Relaxed point defects in InSc3Pt4O14 (R-3m)

Each is one defect in a periodic cell, named by the atoms that it adds and removes. Nearby atoms may have rearranged, and its site needn't be the most stable one. Unless it was free, the lattice is the bulk crystal's, which may come from another functional.

One O vacancy (In6O83Pt24Sc18), relaxed in r2SCAN:
131
Lattice="10.4875 2.0183 5.7258 6.9917 -8.0733 -5.7258 -10.4875 18.1649 0" pbc="T T T"
Pt 3.498 -2.02 -5.721
O 0.051 10.323 -3.624
O 8.963 -5.178 -3.469
O 1.517 0.882 -3.454
O 3.487 4.299 -3.458
O 6.977 -1.771 -3.393
O 5.43 0.898 -3.413
O -1.976 6.937 -3.445
O 1.947 6.937 -3.441
O -5.438 13.006 -3.423
In 6.995 -4.035 -2.864
In 3.488 2.023 -2.859
Pt 1.739 5.049 -2.87
Pt -3.498 8.075 -2.862
In -0.001 8.076 -2.883
Pt 3.487 8.062 -2.863
Pt -5.238 11.099 -2.863
Pt -1.71 11.09 -2.905
Pt 5.224 -0.988 -2.816
Pt 8.729 -1.01 -2.848
Pt 6.957 2.019 -2.815
O 5.012 -2.885 -2.251
O 8.986 -2.922 -2.296
O 3.455 -0.235 -2.314
O 1.543 3.144 -2.285
O 5.421 3.179 -2.314
O -0.007 5.815 -2.291
O -1.93 9.196 -2.324
O 1.963 9.2 -2.331
O -3.463 11.839 -2.3
O 10.519 -4.296 -0.916
O 1.506 -0.914 -0.898
O 8.475 -0.876 -0.88
O 12.442 -0.912 -0.881
O -0.024 1.793 -0.883
O -1.936 5.166 -0.872
O 1.926 5.178 -0.883
O 5.035 5.205 -0.901
O 8.928 5.176 -0.883
O -3.473 7.855 -0.869
O 3.478 7.879 -0.866
O -5.431 11.222 -0.875
O -1.521 11.188 -0.903
O 1.527 11.21 -0.921
O 5.403 11.206 -0.866
O -7.011 13.9 -0.883
O 5.303 -0.799 -0.765
O 6.834 1.854 -0.764
O 13.979 -4.044 -0.688
O 10.465 2.021 -0.66
O -0.011 8.083 -0.676
O 6.969 8.085 -0.684
O -3.509 14.139 -0.679
O 3.544 1.987 -0.627
Sc 3.334 -0.068 -0.076
Sc 5.217 3.2 -0.079
Sc 8.712 -2.988 -0.026
Sc 12.232 -3.035 -0.025
Sc 10.424 -0.005 -0.021
Sc 1.752 3.026 -0.001
Sc 8.713 3.04 0.006
Sc 12.227 3.029 -0.002
Sc 0.001 6.064 0.007
Pt 3.472 6.088 -0.006
Sc 7.002 6.09 -0.003
Sc -1.751 9.088 -0.002
Sc 1.723 9.125 -0.025
Sc 5.216 9.091 -0.005
Sc 8.714 9.051 -0.002
Sc -3.49 12.116 -0.008
Pt 0.008 12.099 -0.011
Sc 3.44 12.097 -0.038
Pt 6.952 12.108 -0.004
Sc -5.271 15.151 0.002
Pt 6.85 0.075 0.173
O 10.478 -2.027 0.632
O 0.005 4.04 0.669
O 7.003 4.106 0.652
O -3.496 10.1 0.665
O 3.465 10.097 0.681
O -7.047 16.097 0.652
O 1.518 0.908 0.843
O 3.465 4.283 0.838
O -1.559 13.012 0.847
O 13.991 -1.798 0.869
O 8.508 0.909 0.895
O 12.42 0.896 0.854
O 10.482 4.265 0.866
O -1.941 6.943 0.913
O 1.922 6.963 0.879
O 5.033 6.972 0.872
O 8.927 6.953 0.87
O 0.005 10.315 0.912
O 6.965 10.315 0.876
O -5.444 13.014 0.866
O 1.558 12.998 0.867
O 5.419 13.014 0.874
O -3.532 16.386 0.894
O 5.064 2.859 2.1
O 10.474 0.225 2.261
O 8.948 2.914 2.285
O 6.987 6.317 2.28
O 1.506 8.958 2.338
O 5.44 8.967 2.31
O 3.493 12.349 2.306
O -1.955 15.032 2.258
O 1.972 15.006 2.266
Pt 5.335 0.95 2.655
Pt 12.211 0.997 2.831
Pt 3.52 4.003 2.817
In 6.987 4.031 2.839
Pt -1.755 13.143 2.827
In -0.008 16.146 2.838
Pt 13.983 -2.017 2.859
Pt 8.742 1.015 2.863
Pt 10.48 4.041 2.857
Pt 5.239 7.063 2.861
Pt 8.733 7.069 2.863
In 3.475 10.094 2.873
Pt 1.743 13.119 2.86
O 12.433 -0.897 3.412
O 6.992 1.763 3.394
O 5.052 5.142 3.398
O 8.945 5.174 3.434
O 3.488 7.823 3.449
O 5.456 11.225 3.445
O -0.005 13.898 3.413
O -1.972 17.281 3.43
O 1.505 11.225 3.475
Sc 8.736 5.043 5.719
Pt 3.494 14.131 5.717
